Relaxed structures from a DFT study of these cases:
- the reaction Mn* + CO(g) → Mn(CO)* at a top Mn atom (originally bonded to 5 Cl) on MnCl2(10-14)
- the reaction Mn(CO)* + 2 Cl* → Mn vacancy + MnCl2(CO)(g) at a top Mn atom (originally bonded to 5 Cl) on MnCl2(10-14)
- the reaction Mn* + 2 Cl* → Mn vacancy + MnCl2(g) at a top Mn atom (originally bonded to 5 Cl) on MnCl2(10-14)
- the reaction Mn* + 2 Cl* + CO(g) → Mn vacancy + MnCl2(CO)(g) at a top Mn atom (originally bonded to 5 Cl) on MnCl2(10-14)
- the etch reaction MnCl2(s) + CO(g) → MnCl2(CO)(g) of bulk MnCl2 (R-3m)
- a top Mn atom (originally bonded to 5 Cl) carrying 1 CO on MnCl2(10-14)

They can include metastable forms and reference structures, such as a clean host or a free molecule. Learned potentials proposed many of the starting structures, and made any amorphous part.

A slab (48 Cl and 24 Mn atoms, net moment 120 μB), relaxed in r2SCAN+rVV10 with the first 18 atoms held:
72
Lattice="13.1473 0 0 5.2802 12.0403 0 0 0 27.5" pbc="T T F"
Cl 13.055 0.14 6
Cl 2.979 2.147 6
Cl 6.051 4.154 6
Cl 9.121 6.161 6
Cl 12.193 8.168 6
Cl 15.264 10.174 6
Cl 8.175 0.903 6.336
Cl 11.246 2.909 6.336
Cl 14.317 4.916 6.336
Cl 4.241 6.923 6.336
Cl 7.312 8.93 6.336
Cl 10.383 10.937 6.336
Mn 10.707 0.38 6.488
Mn 13.779 2.386 6.488
Mn 3.703 4.393 6.488
Mn 6.774 6.4 6.488
Mn 9.845 8.407 6.488
Mn 12.916 10.414 6.488
Mn 8.024 1.136 8.83
Mn 11.093 3.145 8.835
Mn 14.163 5.153 8.835
Mn 4.087 7.158 8.837
Mn 7.158 9.167 8.834
Mn 10.235 11.17 8.834
Cl 10.527 0.658 8.925
Cl 5.548 1.573 8.889
Cl 13.597 2.667 8.924
Cl 8.617 3.58 8.891
Cl 3.52 4.673 8.925
Cl 11.687 5.587 8.891
Cl 6.592 6.681 8.925
Cl 14.759 7.595 8.891
Cl 9.662 8.687 8.926
Cl 4.682 9.602 8.891
Cl 12.737 10.693 8.926
Cl 7.758 11.609 8.89
Cl 13.058 0.137 11.368
Cl 7.966 1.232 11.399
Cl 2.987 2.144 11.37
Cl 11.037 3.235 11.402
Cl 6.058 4.15 11.375
Cl 14.106 5.239 11.401
Cl 9.125 6.16 11.372
Cl 4.03 7.248 11.402
Cl 12.2 8.165 11.372
Cl 7.102 9.256 11.4
Cl 15.268 10.166 11.371
Cl 10.172 11.264 11.401
Mn 5.489 1.666 11.456
Mn 8.562 3.677 11.458
Mn 11.63 5.679 11.457
Mn 14.702 7.681 11.457
Mn 4.626 9.692 11.457
Mn 7.694 11.7 11.458
Mn 12.881 0.41 13.806
Mn 2.807 2.409 13.81
Mn 5.883 4.418 13.816
Mn 8.947 6.43 13.811
Mn 12.016 8.438 13.811
Mn 15.091 10.444 13.811
Cl 5.342 1.888 13.952
Cl 8.413 3.901 13.959
Cl 11.48 5.909 13.955
Cl 14.551 7.913 13.953
Cl 4.475 9.92 13.954
Cl 7.547 11.924 13.954
Cl 10.536 0.649 14.307
Cl 13.609 2.653 14.307
Cl 3.534 4.653 14.306
Cl 6.599 6.666 14.305
Cl 9.668 8.676 14.304
Cl 12.745 10.681 14.309

A slab (1 C, 48 Cl, 24 Mn and 1 O atoms, net moment 120 μB), relaxed in r2SCAN+rVV10 with the first 18 atoms held:
74
Lattice="13.1473 0 0 5.2802 12.0403 0 0 0 27.5" pbc="T T F"
Cl 13.055 0.14 6
Cl 2.979 2.147 6
Cl 6.051 4.154 6
Cl 9.121 6.161 6
Cl 12.193 8.168 6
Cl 15.264 10.174 6
Cl 8.175 0.903 6.336
Cl 11.246 2.909 6.336
Cl 14.317 4.916 6.336
Cl 4.241 6.923 6.336
Cl 7.312 8.93 6.336
Cl 10.383 10.937 6.336
Mn 10.707 0.38 6.488
Mn 13.779 2.386 6.488
Mn 3.703 4.393 6.488
Mn 6.774 6.4 6.488
Mn 9.845 8.407 6.488
Mn 12.916 10.414 6.488
Mn 8.026 1.132 8.831
Mn 11.099 3.137 8.834
Mn 14.168 5.144 8.832
Mn 4.089 7.161 8.834
Mn 7.158 9.166 8.838
Mn 10.227 11.172 8.833
Cl 10.532 0.654 8.928
Cl 5.549 1.574 8.883
Cl 13.6 2.657 8.928
Cl 8.621 3.577 8.885
Cl 3.523 4.672 8.924
Cl 11.69 5.583 8.884
Cl 6.591 6.681 8.925
Cl 14.757 7.59 8.883
Cl 9.661 8.688 8.925
Cl 4.684 9.608 8.901
Cl 12.733 10.69 8.924
Cl 7.747 11.609 8.9
Cl 7.967 1.228 11.395
Mn 5.491 1.664 11.446
Cl 2.992 2.15 11.357
Cl 11.034 3.236 11.398
Mn 8.559 3.672 11.449
Cl 6.059 4.154 11.364
Cl 14.104 5.239 11.395
Mn 11.627 5.678 11.447
Cl 9.123 6.159 11.366
Cl 4.026 7.249 11.395
Mn 14.697 7.682 11.447
Cl 12.189 8.161 11.363
Cl 7.098 9.257 11.409
Cl 15.257 10.165 11.358
Cl 10.172 11.264 11.394
Cl 13.062 0.13 11.487
Mn 4.621 9.703 11.469
Mn 7.686 11.706 11.469
Mn 2.826 2.43 13.788
Mn 5.889 4.426 13.801
Mn 8.951 6.423 13.803
Mn 12.01 8.425 13.8
Mn 15.067 10.426 13.79
Cl 5.362 1.906 13.945
Cl 14.529 7.895 13.947
Mn 12.899 0.381 13.981
Cl 8.418 3.899 13.951
Cl 11.476 5.898 13.95
Cl 4.42 9.839 13.967
Cl 7.641 11.945 13.966
Cl 10.492 0.637 14.275
Cl 13.629 2.688 14.272
Cl 3.545 4.67 14.308
Cl 6.609 6.668 14.318
Cl 9.668 8.666 14.317
Cl 12.727 10.669 14.31
C 13.14 0.012 16.263
O 5.354 11.927 17.375

A molecule (1 C, 2 Cl, 1 Mn and 1 O atoms, net moment 5 μB), relaxed in r2SCAN+rVV10:
5
pbc="F F F"
Mn -0.009 -0.736 -0.624
Cl -1.367 -0.009 -2.18
Cl 1.355 -2.144 0.355
C 0.001 1.017 0.862
O 0.019 1.872 1.587

A molecule (2 Cl and 1 Mn atoms, net moment 5 μB), relaxed in r2SCAN+rVV10:
3
pbc="F F F"
Mn 0.002 0.002 -0.002
Cl 0.109 1.687 1.351
Cl -0.111 -1.688 -1.349

A slab (46 Cl and 23 Mn atoms, net moment 115 μB), relaxed in r2SCAN+rVV10 with the first 18 atoms held:
69
Lattice="13.1473 0 0 5.2802 12.0403 0 0 0 27.5" pbc="T T F"
Cl 13.055 0.14 6
Cl 2.979 2.147 6
Cl 6.051 4.154 6
Cl 9.121 6.161 6
Cl 12.193 8.168 6
Cl 15.264 10.174 6
Cl 8.175 0.903 6.336
Cl 11.246 2.909 6.336
Cl 14.317 4.916 6.336
Cl 4.241 6.923 6.336
Cl 7.312 8.93 6.336
Cl 10.383 10.937 6.336
Mn 10.707 0.38 6.488
Mn 13.779 2.386 6.488
Mn 3.703 4.393 6.488
Mn 6.774 6.4 6.488
Mn 9.845 8.407 6.488
Mn 12.916 10.414 6.488
Mn 8.041 1.122 8.81
Mn 11.107 3.119 8.827
Mn 14.168 5.127 8.811
Mn 4.107 7.186 8.846
Mn 10.195 11.163 8.845
Cl 10.535 0.643 8.924
Cl 5.564 1.578 8.854
Cl 13.606 2.652 8.925
Cl 8.624 3.583 8.856
Cl 3.526 4.685 8.926
Cl 11.679 5.579 8.859
Cl 6.594 6.697 8.928
Cl 14.747 7.58 8.85
Cl 9.643 8.689 8.928
Mn 7.129 9.21 8.867
Cl 4.664 9.608 8.928
Cl 12.718 10.692 8.928
Cl 7.755 11.626 8.93
Cl 9.102 6.185 11.344
Cl 13.064 0.126 11.416
Cl 8.011 1.237 11.363
Mn 5.54 1.635 11.367
Cl 3.071 2.202 11.435
Cl 11.023 3.244 11.385
Mn 8.558 3.7 11.39
Cl 6.061 4.159 11.381
Cl 14.071 5.197 11.365
Mn 11.599 5.683 11.396
Cl 4.016 7.29 11.413
Mn 14.7 7.622 11.361
Cl 12.18 8.156 11.379
Cl 15.173 10.11 11.433
Cl 10.136 11.287 11.414
Cl 7.085 9.274 11.461
Mn 4.616 9.828 11.579
Mn 7.57 11.757 11.581
Mn 5.966 4.396 13.818
Mn 8.926 6.454 13.777
Mn 12 8.336 13.816
Cl 5.687 1.817 13.928
Mn 3.279 2.19 13.86
Cl 8.47 3.92 13.925
Cl 11.432 5.854 13.929
Cl 14.477 7.557 13.922
Mn 15.102 9.913 13.858
Cl 2.338 0.099 14.078
Cl 17.395 9.941 14.077
Cl 6.586 6.651 14.324
Cl 9.685 8.676 14.322
Cl 3.607 4.426 14.49
Cl 12.922 10.507 14.486
